Relaxed structures: amorphous Ge25Sb18S57

A learned potential made each cell by melting and quenching, and DFT then relaxed it at 0 K.

A cell of the glass, with its volume free (25 Ge, 57 S and 18 Sb atoms), relaxed in r2SCAN+rVV10:
100
Lattice="13.8359 0 0 0 13.8359 0 0 0 13.8359" pbc="T T T"
S 8.147 6.344 0.068
S 7.263 12.116 0.055
Ge 10.292 2.519 0.338
Ge 0.917 10.934 0.296
Ge 9.285 11.022 0.262
Ge 13.134 6.311 0.362
S 11.62 7.973 0.476
S 3.194 4.025 0.824
S 12.589 11.225 1.135
S 9.29 0.644 1.17
Sb 3.455 8.678 1.196
S 6.547 3.206 1.339
Ge 1.04 3.706 1.438
S 10.319 4.038 1.94
S 4.649 10.672 1.929
Sb 7.996 5.023 2.081
S 8.419 9.438 2.101
S 1.848 12.427 2.168
S 13.696 5.4 2.336
S 4.904 6.978 2.34
Sb 10.201 7.57 2.455
S 1.468 8.823 2.708
Sb 13.224 12.936 2.726
S 1.094 2.115 2.971
Sb 3.504 1.471 3.148
Sb 8.93 0.71 3.713
Ge 1.697 10.771 3.744
S 11.636 8.936 3.869
S 10.128 12.352 3.884
Ge 8.584 10.746 4.015
Ge 5.115 10.254 4.059
S 11.062 1.767 4.32
S 6.685 11.86 4.423
Sb 5.622 7.64 4.581
S 13.687 11.495 4.74
S 4.688 2.972 4.793
S 2.817 0.186 5.15
S 1.424 4.695 5.201
S 3.227 7.366 5.215
S 3.307 10.858 5.287
S 10.358 6.208 5.635
Ge 10.687 8.451 5.856
S 8.685 9.527 5.875
S 0.182 8.111 6.177
S 13.787 1.261 6.259
Ge 3.725 1.749 6.401
Ge 3.353 5.19 6.41
Ge 11.544 1.252 6.491
S 8.541 1.594 6.704
Ge 0.67 3.314 6.727
S 6.895 5.159 6.674
Ge 8.835 5.889 7.25
Sb 2.328 8.453 7.356
Ge 12.472 9.022 7.534
S 5.414 0.834 7.636
Sb 10.986 12.697 7.604
S 13.105 4.559 7.927
S 2.526 2.807 7.964
S 5.475 8.053 8.1
S 5.158 11.283 8.131
Ge 11.487 3.058 8.187
S 2.241 6.213 8.355
Sb 13.438 11.374 8.412
Sb 7.314 2.761 8.469
S 8.823 7.721 8.49
Sb 8.178 0.024 8.682
S 9.64 4.305 8.785
Sb 5.036 5.891 9.228
Ge 4.735 13.137 9.227
S 12.132 7.568 9.284
Ge 4.573 9.546 9.605
S 2.702 13.668 9.942
S 11.946 2.138 10.139
S 9.886 10.715 10.139
Sb 10.603 0.068 10.237
Ge 9.958 6.812 10.293
S 1.297 8.945 10.475
S 7.142 5.746 10.715
S 6.198 13.432 10.932
Sb 12.224 11.157 11.012
Sb 1.546 6.602 11.13
Ge 12.954 8.508 11.259
S 6.613 9.553 11.322
S 4.069 6.902 11.39
S 4.969 3.214 11.559
S 1.347 2.712 11.653
Sb 9.026 9.208 11.883
Ge 2.775 13.073 12.108
Ge 6.023 11.546 12.169
S 9.004 2.86 12.436
S 3.829 11.115 12.406
S 12.37 4.877 12.635
S 0.671 12.782 12.619
Ge 3.265 2.67 12.842
Sb 5.895 5.364 12.783
Ge 13.655 3.15 13.241
S 3.727 0.608 13.604
Ge 7.309 1.618 13.573
S 1.265 7.138 13.594
S 12.246 1.478 13.723

A cell of the glass, with its volume free (25 Ge, 57 S and 18 Sb atoms), relaxed in r2SCAN+rVV10:
100
Lattice="13.9747 0 0 0 13.9747 0 0 0 13.9747" pbc="T T T"
Ge 5.98 10.445 0.008
S 13.181 2.706 0.427
S 9.52 1.999 0.546
S 1.292 12.974 0.509
Ge 2.09 9.035 0.554
Ge 9.706 11.968 0.563
Ge 3.71 7.072 0.688
Sb 3.83 0.98 0.805
S 6.168 1.891 0.826
S 9.257 9.831 0.88
S 5.768 8.206 0.993
Ge 11.237 3.149 1.431
S 4.638 11.931 1.56
Sb 13.058 13.369 1.631
S 10.876 5.275 1.795
S 0.456 7.87 1.881
Sb 2.095 11.286 2.136
S 7.326 4.877 2.326
Ge 9.457 1.02 2.54
Sb 3.163 4.24 2.718
S 9.755 12.81 2.675
Ge 6.462 2.872 2.765
S 13.352 11.34 2.998
S 11.317 2.015 3.399
Ge 9.294 5.119 3.438
Sb 6.115 8.126 3.547
S 7.307 10.322 3.595
Ge 5.288 11.242 3.609
Sb 0.797 2.598 3.685
Ge 1.095 7.172 3.847
S 1.87 0.351 3.973
S 7.81 1.516 3.984
S 13.377 5.696 4.062
S 9.284 7.235 4.126
S 4.066 9.468 4.149
S 4.719 2.943 4.153
S 3.025 6.11 4.322
Sb 13.603 13.33 4.516
S 5.195 13.046 4.921
S 1.079 8.882 5.293
Sb 9.777 3.37 5.496
S 0.685 2.96 6.133
Ge 13.524 4.881 6.115
Ge 3.146 13.87 6.406
S 6.634 8.12 6.534
S 2.053 11.827 6.517
S 7.925 4.737 6.62
Sb 8.879 7.064 6.653
S 11.418 4.76 6.856
Ge 6.159 11.998 6.877
Ge 0.025 8.205 7.134
S 11.811 8.678 7.066
S 11.226 0.483 7.248
S 7.503 0.05 7.304
S 9.722 11.268 7.382
Sb 4.645 6.864 7.46
S 0.592 6.102 7.655
Sb 12.235 11.051 7.73
Ge 9.511 13.342 8.102
S 4.562 12.986 8.307
S 0.445 0.461 8.714
Ge 2.228 11.306 8.764
Ge 8.888 4.067 8.899
Sb 4.295 9.34 8.93
S 0.657 9.43 8.852
Sb 12.432 1.836 9.049
Sb 6.195 3.559 9.208
Ge 7.058 9.733 9.225
Ge 6.301 0.087 9.486
S 5.434 5.901 9.538
S 9.065 6.295 9.555
S 3.308 2.06 9.851
S 12.037 11.249 10.169
S 9.354 13.961 10.233
S 6.625 11.837 10.436
S 12.217 7.342 10.468
Sb 10.136 9.834 10.703
Sb 1.303 1.084 10.964
S 0.383 3.452 10.993
Ge 8.709 12.08 11.334
S 12.214 0.814 11.416
Ge 7.688 6.34 11.474
Ge 4.604 8.584 11.465
S 6.935 8.673 11.503
S 6.237 3.218 11.633
Sb 0.487 7.238 11.603
Ge 4.321 2.123 11.822
S 10.737 3.963 11.77
Ge 11.393 6.09 12.125
Ge 12.608 2.845 12.216
S 3.92 6.676 12.395
S 4.49 0.009 12.613
S 4.012 10.346 12.693
S 0.618 9.401 12.792
S 9.592 7.017 13.02
S 8.175 13.036 13.335
S 2.907 2.878 13.4
S 13.213 6.012 13.395
Sb 11.17 9.313 13.365
S 11.65 11.909 13.507

A cell of the glass, with its volume free (25 Ge, 57 S and 18 Sb atoms), relaxed in r2SCAN+rVV10:
100
Lattice="13.7788 0 0 0 13.7788 0 0 0 13.7788" pbc="T T T"
Ge 4.427 0.308 0.131
S 12.184 3.089 0.154
S 8.634 3.167 0.33
S 6.885 6.593 0.331
Sb 1.679 0.551 0.44
S 5.131 3.487 0.546
S 7.223 11.358 0.457
Ge 4.882 11.647 0.482
Sb 0.746 3.349 1.086
Ge 7.043 4.524 1.125
Ge 7.973 13.568 1.254
S 1.265 9.615 1.506
Ge 3.49 9.21 1.601
Sb 11.399 13.607 1.619
S 5.83 0.69 2.022
Sb 10.427 3.566 1.965
S 10.478 5.993 1.961
S 10.997 11.225 2.069
S 4.456 10.995 2.605
Sb 4.357 6.912 2.657
S 1.857 0.004 2.843
S 1.23 6.479 2.88
S 6.591 8.098 3.248
S 7.305 4.364 3.339
Ge 0.822 8.626 3.425
Ge 13.467 13.775 3.364
S 2.991 3.733 3.678
S 12.416 8.645 3.947
S 7.442 11.672 3.93
Ge 11.826 10.82 4.092
S 12.973 2.077 4.25
S 10.057 0.19 4.256
Sb 5.596 13.349 4.345
Ge 7.394 6.391 4.359
Sb 1.215 4.916 4.831
S 13.402 12.143 4.917
Ge 11.327 5.186 5.115
S 9.525 6.943 5.068
S 1.972 9.459 5.143
S 7.123 1.363 5.211
Sb 3.814 2.031 5.282
Ge 8.951 12.358 5.382
Sb 3.984 7.906 5.465
Ge 11.194 1.657 5.558
S 10.199 10.513 5.6
S 9.973 3.464 5.895
S 6.032 5.706 6.013
S 1.836 0.885 6.206
S 2.606 6.074 6.525
Sb 0.071 7.694 6.764
S 7.3 8.94 6.92
S 11.672 0.487 7.373
Ge 7.118 0.749 7.355
S 11.885 6.053 7.358
Ge 9.941 7.335 7.426
S 8.193 12.551 7.478
Sb 4.697 3.147 7.723
Ge 6.762 6.947 7.796
S 12.666 9.86 7.758
Sb 5.205 9.87 7.971
S 5.039 0.648 8.091
S 0.322 3.443 8.096
S 1.907 11.406 8.081
Sb 2.018 1.679 8.509
S 8.611 5.865 8.461
Ge 10.329 9.704 8.455
S 8.184 2.243 8.604
S 1.025 7.482 9.006
Sb 10.273 1.154 9.321
Sb 0.476 13.063 9.337
S 10.917 3.504 9.717
Sb 5.009 7.598 9.666
Ge 13.348 8.961 9.754
Ge 13.108 3.415 10.068
Sb 2.724 10.704 10.24
S 11.263 8.379 10.396
S 7.046 8.256 10.983
S 5.768 12.283 11.007
S 6.361 4.669 11.057
S 9.453 11.391 11.117
S 2.351 12.971 11.063
S 13.678 1.602 11.257
S 13.631 5.204 11.309
S 0.487 10.103 11.36
S 3.092 3.095 11.49
Ge 5.656 0.792 11.646
S 9.744 5.664 11.986
Ge 7.597 6.349 11.989
Ge 7.686 12.111 12.08
Ge 11.593 1.231 12.298
Ge 4.574 4.525 12.411
Ge 1.574 4.45 12.533
Sb 11.303 9.801 12.626
S 7.889 0.522 12.693
S 3.073 6.162 12.811
S 4.106 9.78 13.274
S 12.498 13.087 13.291
S 12.548 7.699 13.458
Ge 10.517 6.908 13.686
S 9.321 8.79 13.657

A cell of the glass, with its volume free (25 Ge, 57 S and 18 Sb atoms), relaxed in r2SCAN+rVV10:
100
Lattice="13.8246 0 0 0 13.8246 0 0 0 13.8246" pbc="T T T"
Ge 4.141 0.302 0.047
Ge 7.25 12.396 0.269
S 0.958 9.597 0.52
S 1.539 5.056 0.572
S 11.967 5.543 0.646
S 6.229 0.473 0.831
S 9.402 12.681 0.757
S 10.886 2.348 1.147
Ge 3.224 3.675 1.104
S 2.737 1.496 1.38
S 8.006 4.697 1.407
S 5.617 7.342 1.495
S 6.395 10.756 1.543
Ge 7.795 6.9 1.729
S 12.74 12.685 1.738
Ge 13.282 10.518 1.909
Ge 12.057 3.956 2.186
S 11.71 9.022 2.403
Sb 9.39 9.976 2.411
S 0.158 3.194 2.962
S 3.978 4.544 3.029
Ge 3.003 6.85 3.011
Ge 8.944 3.934 3.339
S 8.861 1.656 3.364
S 8.647 7.873 3.56
S 5.18 1.489 3.722
S 2.961 9.985 3.692
Ge 0.777 10.34 3.941
S 10.977 4.632 4.024
S 0.791 6.584 3.952
S 7.096 12.587 4.349
Ge 7.177 0.968 4.611
S 7.488 4.748 4.853
Sb 9.406 11.754 4.855
S 4.357 6.972 4.973
Ge 4.417 3.351 5.069
Sb 0.136 4.471 5.071
Sb 3.721 13.505 5.095
S 2.325 1.973 5.234
Ge 0.228 12.111 5.534
S 13.062 0.304 5.59
Sb 13.516 8.537 5.583
Ge 3.47 8.874 5.62
Sb 7.003 8.555 6.402
S 9.892 6.617 6.636
S 5.081 10.093 6.62
S 12.574 10.847 6.632
Ge 8.763 4.672 6.681
S 8.786 10.263 6.677
S 6.915 1.631 6.757
S 9.975 2.854 6.787
S 2.089 12.218 6.888
S 1.707 8.633 6.988
Ge 5.136 0.322 7.272
Ge 2.177 2.503 7.423
S 2.518 4.706 7.388
Ge 13.254 0.162 7.863
S 7.045 4.847 8.155
S 0.192 2.249 8.389
S 12.978 5.532 8.538
Ge 11.102 6.642 8.506
S 3.826 1.586 8.634
Sb 8.388 13.303 8.59
S 4.142 7.261 8.658
Ge 0.494 11.82 8.688
S 5.935 12.68 8.745
S 11.488 8.794 8.893
S 11.302 0.324 9.033
S 7.55 8.512 8.968
Sb 10.768 2.741 9.213
Sb 3.946 4.961 9.404
Ge 7.73 6.363 9.625
Ge 0.603 7.151 9.609
Sb 8.108 1.943 10.157
S 9.838 5.803 10.223
Ge 5.354 8.396 10.256
S 1.338 13.291 10.583
S 1.858 5.272 10.832
Sb 9.152 11.641 10.875
Ge 1.962 1.796 11.042
S 2.128 9.739 11.067
S 6.347 6.423 11.331
Sb 10.952 8.669 11.277
Sb 3.371 12.102 11.294
S 12.398 3.064 11.683
S 4.181 0.954 11.774
S 13.224 7.429 11.827
S 12.269 10.698 11.773
S 6.927 11.695 11.975
Ge 0.289 9.503 12.239
S 8.899 1.413 12.414
Ge 10.272 13.435 12.588
Sb 3.128 6.123 12.868
Sb 10.576 3.949 13.126
S 4.567 4.144 13.203
Sb 13.043 13.231 13.161
Sb 0.197 2.118 13.31
Sb 6.266 9.008 13.614
S 8.569 8.02 13.757
S 3.202 12.115 13.795

A cell of the glass, with its volume free (25 Ge, 57 S and 18 Sb atoms), relaxed in r2SCAN+rVV10:
100
Lattice="14.0057 0 0 0 14.0057 0 0 0 14.0057" pbc="T T T"
S 4.294 0.797 0.227
S 9.3 5.749 0.177
S 11.452 0.353 0.447
S 1.711 7.193 0.492
S 7.255 12.528 0.581
Ge 7.025 10.305 0.867
Sb 11.7 11.954 1.028
S 1.069 13.657 1.042
Ge 13.595 7.375 1.119
Sb 0.374 2.532 1.328
Ge 9.601 7.699 1.558
S 12.689 5.477 1.85
Ge 3 0.488 2.008
S 7.157 1.497 2.269
S 4.265 5.81 2.274
S 13.544 9.219 2.446
Ge 2.574 7.177 2.54
Ge 7.764 13.454 2.539
Ge 11.055 0.869 2.6
S 7.51 7.265 2.606
S 2.23 2.416 2.899
S 10.228 2.869 2.879
S 3.206 9.27 2.98
Sb 13.868 12.627 2.992
S 3.491 12.637 3.222
S 9.875 13.071 3.318
Sb 7.378 9.558 3.414
S 12.921 0.703 3.823
S 10.24 5.781 3.921
S 6.757 4.28 3.966
S 1.102 6.428 4.095
Ge 4.931 9.075 4.418
Ge 0.099 8.42 4.493
S 6.893 12.579 4.451
Ge 7.259 1.959 4.632
Sb 4.431 5.021 4.573
Ge 4.858 13.5 4.735
Ge 11.194 3.833 4.868
S 4.875 1.651 4.954
Sb 8.252 5.925 5.237
S 12.047 8.279 5.378
S 5.004 7.186 5.651
S 1.382 9.66 5.833
S 11.991 11.969 6.121
S 9.313 3.987 6.513
Ge 4.961 10.537 6.452
S 4.238 12.617 6.704
S 7.185 10.429 6.925
Ge 12.154 9.921 6.958
S 12.03 1.076 7.286
S 1.159 2.978 7.436
Sb 12.42 5.887 7.363
S 2.25 6.588 7.597
S 4.761 4.11 7.762
S 1.055 13.068 7.805
Ge 0.341 9.442 7.869
Ge 12.787 13.052 8.005
S 10.272 9.607 8.078
S 6.984 1.638 8.164
S 4.287 9.489 8.334
S 9.292 13.06 8.394
Ge 13.287 2.41 8.503
Sb 10.077 7.214 8.532
Ge 6.498 9.121 8.624
Ge 9.689 2.751 8.671
Ge 3.593 5.546 8.998
Sb 6.984 6.557 8.972
Sb 6.953 13.352 9.034
S 11.961 4.107 9.122
Sb 0.387 7.09 9.12
Ge 1.003 11.351 9.257
S 3.713 1.041 9.427
Ge 2.04 2.484 9.443
Sb 5.474 2.773 9.757
S 0.208 1.691 10.416
S 8.705 4.079 10.432
S 4.88 6.746 10.354
S 2.549 4.352 10.571
S 7.316 9.969 10.613
Ge 9.743 13.449 10.557
Ge 2.923 10.862 10.756
Sb 13.053 12.582 10.825
S 11.033 1.255 10.896
S 10.326 7.55 10.942
S 10.784 11.655 11.342
S 7.728 13.883 11.377
Sb 7.958 7.611 11.588
S 1.984 9.193 11.926
Sb 5.35 11.358 11.863
Sb 9.693 2.856 12.324
S 2.67 12.563 12.325
S 11.952 3.888 12.611
S 13.351 11.114 13.234
S 12.371 7.6 13.295
S 1.564 3.265 13.39
Sb 4.002 3.079 13.586
S 5.136 9.746 13.676
Sb 1.752 10.828 13.831
Ge 11.467 5.599 13.922
S 8.812 9.387 13.899

A cell of the glass, with its volume free (25 Ge, 57 S and 18 Sb atoms), relaxed in r2SCAN+rVV10:
100
Lattice="13.8082 0 0 0 13.8082 0 0 0 13.8082" pbc="T T T"
S 8.387 10.534 0.072
S 9.786 4.899 0.219
S 13.261 6.019 0.302
S 4.437 1.464 0.375
S 11.047 12.689 0.405
S 1.267 9.149 0.592
Sb 0.513 11.512 0.553
S 11.431 8.986 1.071
S 2.759 12.254 1.111
Ge 7.679 5.035 1.249
S 7.81 7.485 1.366
Ge 5.422 7.825 1.611
S 2.786 6.408 1.676
Sb 8.447 0.57 1.807
Ge 0.732 5.738 2.144
S 0.691 3.507 2.209
S 10.029 2.34 2.435
Sb 4.466 4.716 2.408
S 5.481 9.974 2.435
S 13.185 11.811 2.762
S 6.565 1.873 2.87
Sb 11.45 5.619 3.647
Sb 11.623 1.043 3.786
Ge 12.936 3.374 3.827
S 5.674 6.49 3.842
S 13.647 6.793 3.859
S 7.003 12.328 3.998
S 8.733 8.975 4.068
Sb 7.661 3.513 4.337
S 3.401 3.635 4.291
Ge 6.721 10.014 4.276
Sb 4.485 13.621 4.301
Ge 0.776 12.064 4.423
S 1.855 0.301 4.522
S 2.192 10.405 4.571
Sb 3.846 7.201 5.391
S 10.167 12.023 5.422
Ge 5.243 3.369 5.649
S 11.898 8.934 5.685
S 0.129 3.396 5.806
Ge 9.863 9.839 5.783
Ge 3.81 11.404 5.84
Ge 8.197 13.039 5.779
Ge 8.615 1.69 6.041
S 10.871 5.433 5.984
S 10.92 1.66 6.133
S 13.347 12.56 6.234
S 4.878 1.181 6.333
Sb 5.466 9.378 6.574
Sb 1.401 0.232 6.994
Ge 12.043 3.75 7.096
Ge 4.544 5.272 7.234
S 1.026 8.279 7.513
S 6.96 12.294 7.475
S 2.862 12.209 7.735
S 9.023 9.283 7.787
S 2.51 4.572 7.949
Sb 12.782 9.613 7.92
S 7.862 2.277 8.027
S 7.818 5.941 8.2
Ge 9.258 4.177 8.396
S 10.405 12.599 8.609
Ge 8.612 11.296 8.651
Sb 13.636 5.423 9.281
S 3.897 9.161 9.406
S 11.333 1.613 9.51
Sb 5.808 5.475 9.528
S 11.942 7.77 9.509
Sb 3.15 2.826 9.616
Ge 1.824 8.446 9.628
S 0.617 2.85 9.987
Ge 5.993 8.267 10.103
Sb 9.364 0.037 10.478
S 0.671 10.125 10.612
Sb 5.082 12.43 10.641
S 5.905 0.987 10.679
S 7.904 11.363 10.691
S 8.84 3.651 10.81
S 1.4 6.625 10.854
Ge 11.071 3.079 11.096
S 12.015 5.087 11.149
Ge 12.742 8.878 11.336
S 2.724 13.262 11.266
S 11.131 10.456 11.45
S 8.948 7.484 11.56
S 3.32 3.714 11.889
Sb 11.832 13.559 11.932
Ge 8.55 5.374 12.288
S 5.629 8.702 12.446
Sb 0.934 3.338 12.464
Ge 6.056 0.659 12.873
S 11.574 2.044 12.978
S 6.505 5.008 13.012
S 5.717 12.278 13.023
Ge 7.714 8.512 13.142
Ge 2.842 0.095 13.376
S 8.049 1.495 13.379
S 0.907 1.131 13.643
Ge 10.564 10.594 13.605
Ge 13.181 8.196 13.723
